Relaxed structures from a DFT study of interstitial H in amorphous In-Ga-Zn oxide (In:Ga:Zn = 1:2:1)

They can include metastable forms and reference structures, such as a clean host or a free molecule. Learned potentials proposed many of the starting structures, and made any amorphous part.

A periodic cell (Ga36HIn18O99Zn18, charge +1), relaxed in r2SCAN:
172
Lattice="12.9681 0 0 0 12.9681 0 0 0 12.9681" pbc="T T T"
O 0.04 1.447 0.141
Ga 11.411 8.389 0.084
Ga 5.803 10.713 0.07
Ga 1.195 6.303 0.214
O 2.663 7.57 0.216
O 11.658 10.246 0.307
O 2.224 12.619 0.272
O 12.719 4.971 0.444
O 5.202 5.206 0.528
O 6.844 9.24 0.606
Zn 2.572 3.559 0.655
Ga 8.616 9.822 0.712
O 12.945 7.688 0.835
O 9.685 8.251 0.751
In 11.118 1.401 1.001
O 3.347 1.846 1.102
O 7.234 11.735 1.109
O 4.72 11.874 1.069
O 7.717 3.662 1.229
Ga 9.205 6.504 1.197
Ga 1.492 1.083 1.318
O 2.269 5.273 1.337
O 1.767 10.148 1.334
Zn 3.801 6.462 1.368
O 9.121 1.105 1.58
Ga 6.552 5.03 1.754
O 7.491 6.585 1.777
Ga 11.29 10.925 2.038
Ga 12.827 4.155 2.083
Ga 0.797 8.831 2.057
O 1.112 2.756 2.21
Zn 6.368 8.159 2.18
O 9.462 10.62 2.223
O 11.702 12.667 2.201
O 6.305 1.448 2.323
O 11.301 3.078 2.268
O 10.465 5.875 2.33
In 2.921 11.589 2.346
Ga 6.043 12.566 2.303
Ga 7.947 2.214 2.401
Zn 4.424 1.9 2.705
O 4.619 7.547 2.728
O 1.327 12.899 2.78
O 12.237 9.583 2.917
O 1.732 7.87 3.303
O 4.322 0.024 3.356
O 6.233 4.785 3.535
Ga 12.733 0.087 3.841
O 3.659 3.279 3.786
O 0.393 4.793 3.789
Ga 3.454 8.434 3.832
O 7.311 8.791 3.764
O 3.587 10.292 3.886
O 6.779 11.85 3.869
Ga 10.636 2.803 3.957
O 8.732 2.851 3.974
Ga 10.653 6.113 4.09
In 8.392 10.608 4.064
In 1.669 3.064 4.225
Zn 0.686 6.664 4.323
O 11.228 1.171 4.507
Ga 4.837 4.293 4.68
Ga 11.723 9.498 4.698
O 11.811 7.393 4.758
O 10.945 4.378 4.939
O 12.101 11.564 4.851
O 0.96 1.238 4.979
O 9.068 6.421 5.027
In 7.75 4.401 5.069
Ga 7.613 7.676 5.132
O 9.907 9.515 5.086
In 5.174 12.322 5.09
O 6.048 3.213 5.59
H 8.803 1.681 5.724
O 3.329 8.281 5.702
Zn 10.623 12.698 5.76
Zn 3.058 10.196 5.873
O 4.126 5.367 5.997
O 6.92 6.2 6.076
O 1.733 11.543 6.1
Ga 2.016 0.411 6.189
O 8.875 11.627 6.16
O 1.56 3.648 6.28
In 12.613 4.521 6.272
O 0.827 6.374 6.298
O 12.691 9.439 6.288
O 3.815 0.414 6.482
O 9.252 1.398 6.544
O 7.587 8.867 6.576
O 4.909 10.781 6.633
O 6.231 0.407 6.664
Zn 2.741 6.722 6.652
Ga 0.05 11.197 6.783
O 8.773 4.163 6.935
Ga 9.184 9.798 6.859
In 12.271 7.595 7.112
Ga 5.476 5.859 7.192
In 9.233 6.272 7.219
O 11.835 2.789 7.341
In 5.502 2.41 7.383
Ga 10.011 2.867 7.409
Zn 5.841 9.223 7.395
O 11.622 12.227 7.394
O 11.321 5.672 7.592
O 10.165 8.176 7.593
In 8.023 12.932 7.685
Ga 4.946 12.3 7.776
O 1.214 0.71 7.856
Ga 2.438 3.93 7.861
O 5.212 7.448 8.03
O 5.929 4.455 8.229
O 3.688 2.66 8.382
O 2.725 5.687 8.393
Ga 0.065 1.997 8.542
O 0.896 10.984 8.642
O 9.127 10.403 8.656
O 7.002 1.964 8.826
Zn 10.63 11.753 8.899
O 6.482 12.143 8.956
O 1.144 3.403 9.119
O 12.674 8.215 9.123
O 3.714 11.939 9.101
Ga 1.935 12.45 9.095
O 9.699 3.123 9.238
In 7.667 3.984 9.191
Zn 10.674 4.886 9.338
O 8.881 5.807 9.29
O 9.31 0.107 9.382
O 5.898 9.526 9.47
In 10.314 8.642 9.696
Ga 5.402 7.786 9.849
Ga 0.257 9.863 9.923
O 12.195 1.516 10.134
Ga 2.941 5.974 10.205
O 11.386 10.419 10.211
In 7.718 10.387 10.269
O 3.635 7.673 10.431
Zn 4.729 10.913 10.356
O 1.956 0.663 10.486
In 6.52 0.73 10.481
In 3.243 2.465 10.452
Zn 12.732 6.811 10.494
O 8.494 8.479 10.614
In 10.11 1.574 10.655
O 11.924 4.983 10.687
O 4.029 4.608 10.826
Zn 0.589 4.04 10.98
O 6.29 6.641 10.951
Zn 8.281 6.644 11.103
O 1.376 6.027 11.235
O 4.736 1.278 11.307
O 7.097 4.049 11.268
O 1.433 9.589 11.296
O 11.284 7.728 11.377
Ga 0.394 0.771 11.45
O 6.432 11.624 11.468
O 12.917 11.946 11.514
O 8.028 1.502 11.729
Ga 5.58 5.089 11.676
O 1.879 3.036 11.885
Ga 2.987 8.738 11.862
Ga 11.145 11.365 11.86
O 4.336 9.98 11.997
O 9.138 10.844 12.141
O 10.517 0.128 12.242
O 10.175 2.978 12.325
Ga 8.373 3.449 12.479
Zn 11.047 4.78 12.452
O 9.186 5.546 12.531
Zn 1.212 11.053 12.69
Zn 3.929 0.403 12.793
In 8.504 12.827 12.959

A periodic cell (Ga36HIn18O99Zn18, charge +1), relaxed in HSE06:
172
Lattice="12.9681 0 0 0 12.9681 0 0 0 12.9681" pbc="T T T"
O 0.039 1.44 0.141
Ga 11.406 8.399 0.088
Ga 5.804 10.716 0.066
Ga 1.191 6.307 0.215
O 2.658 7.576 0.195
O 11.641 10.255 0.319
O 2.228 12.627 0.269
O 12.708 4.981 0.457
O 5.22 5.223 0.508
Zn 2.565 3.552 0.645
O 6.848 9.26 0.633
Ga 8.62 9.828 0.72
O 12.942 7.699 0.83
O 9.689 8.263 0.767
In 11.125 1.39 1.008
O 3.351 1.847 1.114
O 7.227 11.759 1.094
O 4.721 11.866 1.075
O 7.696 3.639 1.208
Ga 9.198 6.518 1.211
Ga 1.495 1.078 1.319
O 2.275 5.274 1.315
Zn 3.804 6.468 1.339
O 1.749 10.159 1.343
O 9.123 1.13 1.558
Ga 6.554 5.02 1.743
O 7.486 6.573 1.801
Ga 11.28 10.928 2.049
Ga 12.837 4.144 2.079
Ga 0.784 8.84 2.058
O 1.119 2.75 2.21
Zn 6.367 8.155 2.199
O 9.452 10.632 2.235
O 11.692 12.67 2.211
O 11.311 3.067 2.268
In 2.917 11.583 2.348
Ga 6.045 12.555 2.31
O 6.316 1.433 2.365
Ga 7.946 2.218 2.406
O 10.425 5.885 2.37
Zn 4.423 1.883 2.72
O 4.607 7.543 2.72
O 1.324 12.889 2.771
O 12.225 9.588 2.925
O 1.711 7.861 3.292
O 4.335 12.967 3.367
O 6.221 4.705 3.506
Ga 12.737 0.087 3.845
O 3.652 3.245 3.823
O 0.406 4.781 3.776
Ga 3.432 8.417 3.818
O 7.329 8.785 3.777
O 3.551 10.266 3.858
O 6.788 11.839 3.875
Ga 10.643 2.813 3.957
O 8.74 2.873 3.968
Ga 10.64 6.118 4.119
In 8.389 10.594 4.069
In 1.663 3.066 4.229
Zn 0.665 6.654 4.316
O 11.235 1.183 4.513
Ga 4.833 4.279 4.682
Ga 11.717 9.491 4.703
O 11.801 7.398 4.767
O 10.969 4.383 4.944
O 12.105 11.568 4.85
O 0.984 1.232 4.965
In 7.728 4.393 5.077
O 9.077 6.432 5.097
Ga 7.61 7.666 5.144
O 9.907 9.538 5.102
In 5.218 12.377 5.103
O 6.042 3.214 5.608
H 8.799 1.681 5.727
O 3.317 8.273 5.685
Zn 3.08 10.204 5.84
Zn 10.629 12.696 5.763
O 6.821 6.183 5.939
O 4.098 5.33 6.008
O 1.734 11.537 6.11
Ga 2.018 0.4 6.186
O 8.862 11.625 6.183
O 1.54 3.649 6.285
In 12.612 4.523 6.291
O 0.814 6.375 6.295
O 12.685 9.44 6.286
O 3.814 0.401 6.483
O 9.236 1.402 6.548
Zn 2.732 6.716 6.643
O 7.599 8.838 6.595
O 4.929 10.803 6.612
O 6.231 0.44 6.681
Ga 0.051 11.193 6.779
O 8.788 4.181 6.922
Ga 9.179 9.795 6.871
In 12.296 7.608 7.126
Ga 5.471 5.862 7.156
In 9.31 6.264 7.237
In 5.516 2.444 7.41
O 11.823 2.799 7.359
Ga 10 2.864 7.408
Zn 5.846 9.232 7.385
O 11.621 12.209 7.39
O 11.357 5.68 7.616
O 10.189 8.184 7.616
In 8.013 12.929 7.687
O 1.214 0.712 7.849
Ga 4.927 12.308 7.77
Ga 2.434 3.933 7.857
O 5.224 7.445 8.008
O 5.965 4.483 8.206
O 3.698 2.68 8.388
O 2.711 5.685 8.397
Ga 0.065 1.994 8.541
O 0.888 10.992 8.646
O 9.117 10.401 8.67
O 6.987 1.99 8.853
Zn 10.621 11.756 8.895
O 6.46 12.167 8.949
O 1.141 3.398 9.111
O 12.695 8.222 9.125
O 3.705 11.926 9.094
Ga 1.932 12.45 9.086
O 9.688 3.118 9.233
In 7.673 4 9.199
O 8.895 5.802 9.279
O 9.31 0.126 9.363
Zn 10.682 4.86 9.351
O 5.915 9.513 9.46
In 10.324 8.662 9.704
Ga 5.407 7.774 9.823
Ga 0.261 9.868 9.924
O 12.192 1.509 10.13
Ga 2.944 5.971 10.204
O 11.39 10.432 10.213
In 7.721 10.363 10.281
Zn 4.744 10.902 10.339
In 3.244 2.456 10.447
O 3.65 7.664 10.424
O 1.943 0.669 10.47
In 6.507 0.725 10.475
Zn 12.733 6.816 10.501
In 10.115 1.569 10.644
O 8.518 8.484 10.625
O 11.924 4.992 10.701
O 4.04 4.61 10.816
O 6.301 6.635 10.923
Zn 0.6 4.053 10.965
Zn 8.293 6.645 11.107
O 1.381 6.028 11.233
O 4.728 1.266 11.294
O 7.109 4.055 11.265
O 1.454 9.604 11.28
Ga 0.392 0.767 11.449
O 11.302 7.769 11.372
O 6.442 11.604 11.452
O 12.914 11.948 11.525
O 8.007 1.478 11.731
Ga 5.589 5.095 11.662
Ga 2.997 8.737 11.845
O 1.89 3.037 11.868
Ga 11.148 11.369 11.868
O 4.344 9.978 11.988
O 10.513 0.133 12.237
O 9.139 10.851 12.155
O 10.147 2.976 12.294
Ga 8.34 3.37 12.468
Zn 11.028 4.777 12.459
O 9.202 5.588 12.547
Zn 1.23 11.057 12.683
Zn 3.937 0.412 12.811
In 8.516 12.827 12.964

A periodic cell (Ga36HIn18O99Zn18, charge -1), relaxed in r2SCAN:
172
Lattice="12.9681 0 0 0 12.9681 0 0 0 12.9681" pbc="T T T"
In 8.508 12.816 0.027
Ga 11.38 8.365 0.111
Ga 5.792 10.706 0.073
O 0.039 1.446 0.163
Ga 1.188 6.308 0.244
O 2.653 7.592 0.232
O 11.639 10.221 0.34
O 2.224 12.633 0.286
O 12.712 4.977 0.477
O 5.181 5.22 0.457
O 6.822 9.225 0.611
Zn 2.608 3.555 0.704
O 9.658 8.233 0.789
Ga 8.592 9.812 0.759
O 12.931 7.688 0.858
In 11.109 1.404 1.029
O 7.215 11.72 1.113
O 4.704 11.863 1.077
O 3.372 1.84 1.155
O 7.667 3.617 1.158
Ga 1.495 1.093 1.343
O 2.283 5.279 1.347
Zn 3.817 6.464 1.334
Ga 9.176 6.481 1.258
O 1.746 10.158 1.357
O 9.108 1.109 1.604
Ga 6.508 4.973 1.703
O 7.442 6.532 1.793
Ga 12.828 4.15 2.111
Ga 0.773 8.84 2.075
Ga 11.255 10.916 2.065
O 1.127 2.76 2.233
Zn 6.356 8.134 2.185
O 11.684 12.654 2.216
O 6.301 1.416 2.344
O 11.303 3.086 2.279
O 9.434 10.622 2.263
Ga 6.025 12.543 2.317
Ga 7.918 2.239 2.399
O 10.427 5.904 2.417
In 2.908 11.599 2.365
O 4.596 7.537 2.723
Zn 4.451 1.933 2.771
O 1.3 12.894 2.789
O 12.225 9.589 2.948
O 1.696 7.852 3.307
O 4.304 0.024 3.373
O 6.161 4.486 3.399
O 7.385 8.746 3.698
O 0.403 4.785 3.804
Ga 3.421 8.412 3.826
Ga 12.705 0.086 3.865
O 8.745 2.986 3.869
O 3.643 3.257 3.883
O 3.541 10.265 3.877
O 6.73 11.792 3.872
Ga 10.605 2.816 3.973
In 8.366 10.577 4.139
Ga 10.565 6.112 4.187
In 1.653 3.059 4.274
Zn 0.64 6.658 4.343
O 11.254 1.207 4.499
Ga 4.844 4.331 4.719
Ga 11.711 9.502 4.728
O 11.771 7.372 4.803
O 12.067 11.581 4.896
O 0.955 1.218 4.995
O 10.945 4.378 4.971
In 7.75 4.382 5.093
O 8.957 6.342 5.125
Ga 7.52 7.615 5.104
O 9.914 9.47 5.103
In 5.182 12.368 5.113
O 6.415 6.174 5.491
O 6.058 3.225 5.606
O 3.312 8.261 5.692
Zn 10.577 12.804 5.845
Zn 3.055 10.192 5.867
O 1.714 11.527 6.117
Ga 1.997 0.393 6.211
O 4.018 5.187 6.176
O 8.81 11.55 6.168
O 1.501 3.605 6.336
In 12.586 4.532 6.313
O 0.829 6.372 6.305
O 12.746 9.418 6.271
O 7.515 8.925 6.443
O 3.787 0.396 6.493
O 4.883 10.795 6.631
O 6.201 0.436 6.691
O 9.398 1.209 6.691
Zn 2.758 6.719 6.69
Ga 0.025 11.182 6.788
Ga 9.155 9.754 6.862
O 8.78 4.111 6.994
Ga 5.555 5.889 7.117
In 12.28 7.598 7.134
In 5.558 2.463 7.412
Ga 9.978 2.725 7.404
In 9.228 6.275 7.415
Zn 5.832 9.23 7.366
O 11.595 12.155 7.445
O 11.843 2.862 7.457
O 11.33 5.696 7.643
O 10.226 8.219 7.622
In 8.034 0.009 7.671
H 7.552 6.716 7.665
Ga 2.504 3.968 7.826
Ga 4.929 12.316 7.784
O 1.198 0.691 7.881
O 5.121 7.453 7.967
O 6.011 4.511 8.201
O 3.732 2.679 8.37
O 2.609 5.722 8.437
Ga 0.103 2.024 8.58
O 9.098 10.34 8.668
O 0.896 10.956 8.662
O 7.023 1.982 8.858
Zn 10.558 11.718 8.916
O 6.464 12.15 8.948
O 3.701 11.92 9.109
Ga 1.92 12.425 9.113
O 1.264 3.358 9.182
In 7.748 4.008 9.181
O 12.711 8.19 9.155
O 9.719 3.018 9.26
Zn 10.799 4.695 9.329
O 5.916 9.501 9.447
O 9.094 5.673 9.547
O 9.194 12.917 9.575
In 10.304 8.615 9.723
Ga 5.416 7.754 9.789
Ga 0.247 9.844 9.945
O 12.21 1.5 10.157
Ga 2.929 5.976 10.222
O 11.376 10.391 10.244
In 7.733 10.393 10.281
Zn 4.754 10.896 10.337
In 3.228 2.453 10.423
O 3.663 7.66 10.444
O 1.952 0.635 10.509
In 6.537 0.719 10.48
Zn 12.724 6.769 10.502
In 10.111 1.504 10.667
O 11.994 4.927 10.723
O 8.496 8.475 10.67
O 4.031 4.599 10.78
O 6.319 6.616 10.884
Zn 0.651 4.018 11.044
Zn 8.33 6.613 11.136
O 7.098 4.024 11.248
O 4.732 1.266 11.294
O 1.388 6.034 11.281
O 1.445 9.594 11.309
O 11.29 7.703 11.403
Ga 0.39 0.749 11.478
O 6.425 11.606 11.467
O 12.905 11.928 11.548
Ga 5.593 5.075 11.614
O 8.011 1.483 11.771
O 1.935 3.01 11.938
Ga 2.996 8.732 11.857
Ga 11.129 11.339 11.89
O 4.33 9.985 11.991
O 9.133 10.831 12.19
O 10.527 0.108 12.292
O 10.18 2.95 12.32
Ga 8.368 3.396 12.448
Zn 11.04 4.764 12.456
O 9.205 5.532 12.603
Zn 1.223 11.053 12.704
Zn 3.931 0.426 12.807

A periodic cell (Ga36HIn18O99Zn18, charge -1), relaxed in HSE06:
172
Lattice="12.9681 0 0 0 12.9681 0 0 0 12.9681" pbc="T T T"
In 8.518 12.815 0.03
Ga 11.378 8.376 0.113
Ga 5.794 10.708 0.07
O 0.037 1.437 0.163
Ga 1.187 6.311 0.238
O 2.652 7.592 0.206
O 2.226 12.638 0.283
O 11.624 10.23 0.355
O 12.71 4.98 0.475
O 5.2 5.23 0.456
O 6.827 9.247 0.64
Zn 2.601 3.548 0.69
O 9.666 8.247 0.803
Ga 8.597 9.818 0.769
O 12.931 7.698 0.851
In 11.116 1.389 1.035
O 7.206 11.746 1.099
O 4.706 11.855 1.084
O 3.376 1.839 1.161
O 7.651 3.599 1.152
Ga 1.497 1.087 1.343
O 2.288 5.28 1.321
Zn 3.817 6.471 1.314
Ga 9.179 6.495 1.263
O 1.733 10.163 1.365
O 9.111 1.126 1.586
Ga 6.518 4.972 1.705
O 7.447 6.529 1.797
Ga 12.84 4.14 2.097
Ga 0.761 8.847 2.077
Ga 11.242 10.919 2.079
O 1.138 2.756 2.229
Zn 6.359 8.129 2.207
O 11.674 12.655 2.228
O 11.318 3.072 2.273
O 9.421 10.629 2.281
Ga 6.028 12.535 2.325
O 6.314 1.404 2.392
Ga 7.923 2.239 2.408
O 10.417 5.91 2.427
In 2.904 11.593 2.367
O 4.582 7.544 2.714
Zn 4.445 1.912 2.781
O 1.298 12.885 2.781
O 12.215 9.594 2.954
O 1.678 7.849 3.301
O 4.313 0.001 3.382
O 6.165 4.49 3.402
O 7.396 8.732 3.719
O 0.422 4.781 3.779
Ga 3.402 8.403 3.818
Ga 12.711 0.088 3.869
O 8.757 3.002 3.866
O 3.644 3.239 3.903
O 3.51 10.251 3.861
O 6.731 11.777 3.878
Ga 10.618 2.823 3.967
Ga 10.569 6.106 4.19
In 8.356 10.561 4.154
In 1.653 3.071 4.271
Zn 0.627 6.647 4.34
O 11.268 1.22 4.504
Ga 4.85 4.32 4.712
Ga 11.7 9.468 4.728
O 11.764 7.377 4.798
O 12.079 11.591 4.899
O 0.987 1.223 4.978
O 10.981 4.38 4.962
In 7.752 4.378 5.104
O 8.975 6.333 5.135
Ga 7.546 7.607 5.124
O 9.912 9.486 5.119
In 5.212 12.399 5.121
O 6.45 6.165 5.503
O 6.06 3.235 5.62
O 3.291 8.256 5.68
Zn 3.065 10.197 5.847
Zn 10.582 12.814 5.85
O 4.031 5.208 6.143
O 1.712 11.524 6.128
Ga 1.998 0.385 6.206
O 8.796 11.547 6.183
O 1.492 3.627 6.332
In 12.576 4.532 6.34
O 0.804 6.372 6.31
O 12.727 9.414 6.27
O 7.523 8.93 6.445
O 3.785 0.384 6.49
O 4.893 10.81 6.616
O 6.196 0.459 6.699
O 9.387 1.207 6.698
Zn 2.743 6.705 6.674
Ga 0.013 11.181 6.763
Ga 9.153 9.758 6.877
O 8.793 4.111 6.986
Ga 5.551 5.886 7.101
In 12.278 7.606 7.147
In 5.564 2.485 7.426
Ga 9.969 2.718 7.411
In 9.239 6.27 7.422
Zn 5.836 9.238 7.361
O 11.592 12.146 7.441
O 11.833 2.863 7.471
O 11.328 5.703 7.65
O 10.232 8.226 7.645
In 8.024 0.008 7.667
H 7.585 6.753 7.654
Ga 2.48 3.954 7.839
Ga 4.913 12.322 7.777
O 1.198 0.695 7.872
O 5.145 7.449 7.957
O 6.03 4.523 8.19
O 3.734 2.69 8.376
O 2.619 5.705 8.433
Ga 0.093 2.009 8.583
O 9.09 10.342 8.685
O 0.884 10.963 8.663
O 7.002 1.999 8.876
Zn 10.554 11.723 8.917
O 6.446 12.17 8.939
O 3.692 11.912 9.101
Ga 1.916 12.422 9.1
O 1.246 3.349 9.176
In 7.744 4.009 9.19
O 12.724 8.193 9.153
O 9.707 3.011 9.261
Zn 10.786 4.689 9.337
O 5.927 9.492 9.442
O 9.079 5.658 9.542
O 9.197 12.94 9.555
In 10.31 8.636 9.73
Ga 5.421 7.745 9.775
Ga 0.25 9.846 9.94
O 12.204 1.487 10.158
Ga 2.935 5.971 10.216
O 11.38 10.402 10.249
In 7.732 10.366 10.292
Zn 4.764 10.889 10.323
In 3.23 2.438 10.422
O 3.671 7.653 10.431
O 1.937 0.637 10.491
In 6.526 0.71 10.47
Zn 12.719 6.773 10.507
In 10.112 1.501 10.661
O 11.985 4.933 10.726
O 8.514 8.476 10.679
O 4.037 4.601 10.783
O 6.319 6.614 10.878
Zn 0.654 4.03 11.032
Zn 8.335 6.609 11.138
O 4.725 1.248 11.281
O 7.1 4.025 11.252
O 1.39 6.032 11.27
O 1.46 9.605 11.292
O 11.303 7.741 11.397
Ga 0.389 0.742 11.478
O 6.434 11.584 11.452
Ga 5.597 5.079 11.615
O 12.901 11.928 11.563
O 7.985 1.455 11.773
Ga 3.003 8.731 11.838
O 1.94 3.007 11.918
Ga 11.132 11.342 11.9
O 4.337 9.982 11.983
O 9.135 10.837 12.206
O 10.522 0.111 12.288
O 10.147 2.945 12.299
Ga 8.333 3.33 12.445
Zn 11.023 4.756 12.457
O 9.221 5.569 12.613
Zn 1.237 11.052 12.7
Zn 3.939 0.429 12.823

A periodic cell (Ga36HIn18O99Zn18, charge +1), relaxed in r2SCAN:
172
Lattice="12.9681 0 0 0 12.9681 0 0 0 12.9681" pbc="T T T"
In 8.537 12.834 0.007
O 0.073 1.425 0.14
Ga 11.415 8.415 0.146
Ga 5.829 10.694 0.082
Ga 1.197 6.324 0.23
O 2.674 7.559 0.233
O 2.277 12.612 0.279
O 12.728 5.005 0.439
O 11.678 10.28 0.399
O 5.178 5.18 0.512
Zn 2.639 3.571 0.63
O 6.86 9.239 0.658
O 9.689 8.277 0.809
Ga 8.622 9.857 0.775
O 12.949 7.711 0.903
In 11.146 1.437 0.995
O 3.385 1.854 1.088
O 7.28 11.726 1.122
O 4.763 11.87 1.074
O 7.681 3.657 1.169
Ga 9.174 6.523 1.187
Ga 1.538 1.078 1.307
O 2.252 5.256 1.353
Zn 3.801 6.444 1.385
O 1.807 10.144 1.353
O 9.154 1.128 1.589
Ga 6.532 5.015 1.744
O 7.459 6.577 1.768
Ga 12.926 4.167 2.054
Ga 0.807 8.868 2.103
Ga 11.287 10.986 2.119
O 1.13 2.717 2.225
O 11.339 3.152 2.197
Zn 6.37 8.155 2.221
O 6.328 1.432 2.323
O 9.476 10.631 2.305
In 2.973 11.578 2.349
Ga 6.079 12.552 2.316
O 11.665 12.75 2.33
Ga 7.947 2.239 2.358
O 10.397 5.889 2.357
Zn 4.454 1.897 2.706
O 4.618 7.525 2.748
O 1.359 12.871 2.765
O 12.3 9.694 3.008
O 1.742 7.885 3.331
O 4.337 0.025 3.358
O 6.214 4.712 3.51
O 8.757 3.011 3.837
O 3.658 3.272 3.767
O 0.438 4.78 3.779
O 7.296 8.772 3.823
Ga 12.822 0.054 3.862
Ga 10.601 3.058 3.851
Ga 3.471 8.431 3.853
O 3.614 10.288 3.909
O 6.766 11.812 3.879
Ga 10.61 6.192 4.097
In 8.383 10.585 4.14
In 1.687 3.056 4.234
Zn 0.712 6.639 4.318
O 11.415 1.517 4.575
Ga 4.824 4.286 4.678
O 11.843 7.404 4.724
Ga 11.699 9.366 4.723
O 10.978 4.501 4.942
O 0.98 1.217 4.995
O 12.027 11.733 4.961
In 7.711 4.315 5.111
O 9.073 6.448 5.113
O 9.91 9.457 5.122
In 5.169 12.3 5.096
Ga 7.574 7.622 5.172
H 11.857 1.771 5.408
O 6.001 3.157 5.577
O 3.348 8.269 5.722
Zn 3.06 10.182 5.895
Zn 10.528 12.613 5.943
O 4.077 5.302 6.029
O 6.808 6.115 5.956
O 1.704 11.511 6.079
Ga 2.024 0.368 6.208
O 8.785 11.494 6.201
O 1.556 3.637 6.282
In 12.63 4.539 6.301
O 0.838 6.391 6.298
O 12.686 9.441 6.29
O 3.809 0.37 6.489
O 9.437 1.156 6.642
O 4.913 10.746 6.645
O 6.206 0.38 6.685
Zn 2.755 6.715 6.67
O 7.6 8.736 6.667
Ga 0.038 11.188 6.824
O 8.814 4.095 6.931
Ga 9.18 9.71 6.904
O 11.857 2.725 7.249
Ga 5.46 5.819 7.187
In 9.336 6.209 7.236
In 12.333 7.606 7.189
In 5.491 2.373 7.386
Ga 9.989 2.687 7.374
Zn 5.842 9.191 7.405
O 11.626 12.157 7.527
O 11.4 5.655 7.649
O 10.226 8.131 7.634
In 8.039 0.017 7.676
Ga 4.981 12.258 7.792
O 1.212 0.678 7.863
Ga 2.438 3.922 7.863
O 5.21 7.406 8.034
O 5.952 4.416 8.207
O 3.679 2.645 8.386
O 2.706 5.679 8.407
Ga 0.061 1.979 8.525
O 9.17 10.32 8.694
O 0.948 10.952 8.664
O 7.021 1.933 8.814
Zn 10.577 11.73 8.992
O 6.524 12.101 8.952
O 1.111 3.404 9.097
O 3.743 11.933 9.122
Ga 1.961 12.435 9.11
O 9.734 3.057 9.216
In 7.703 3.949 9.154
O 12.709 8.22 9.179
Zn 10.704 4.79 9.344
O 8.916 5.761 9.287
O 5.906 9.502 9.475
O 9.2 12.953 9.568
In 10.327 8.623 9.746
Ga 5.409 7.765 9.849
Ga 0.271 9.881 9.973
O 12.195 1.487 10.12
Ga 2.945 5.966 10.216
In 7.736 10.387 10.262
O 11.402 10.394 10.28
O 3.645 7.662 10.442
Zn 4.746 10.889 10.371
O 1.968 0.659 10.491
In 6.573 0.685 10.475
In 3.277 2.446 10.46
Zn 12.732 6.804 10.536
In 10.113 1.536 10.662
O 11.935 4.978 10.704
O 8.501 8.472 10.658
O 4.044 4.595 10.809
Zn 0.608 4.041 10.974
O 6.299 6.629 10.953
Zn 8.286 6.623 11.089
O 7.116 4.048 11.229
O 4.778 1.255 11.291
O 1.389 6.025 11.254
O 1.457 9.585 11.334
Ga 0.397 0.754 11.44
O 11.309 7.737 11.443
O 6.451 11.599 11.478
O 12.94 11.927 11.537
Ga 5.595 5.071 11.662
O 8.028 1.506 11.761
O 1.907 3.043 11.877
Ga 3.008 8.724 11.878
Ga 11.161 11.354 11.915
O 4.358 9.962 12.017
O 9.174 10.846 12.196
O 10.56 0.132 12.286
O 10.184 2.98 12.305
Ga 8.371 3.425 12.446
Zn 11.044 4.79 12.466
O 9.195 5.561 12.531
Zn 1.254 11.053 12.71
Zn 3.981 0.397 12.793
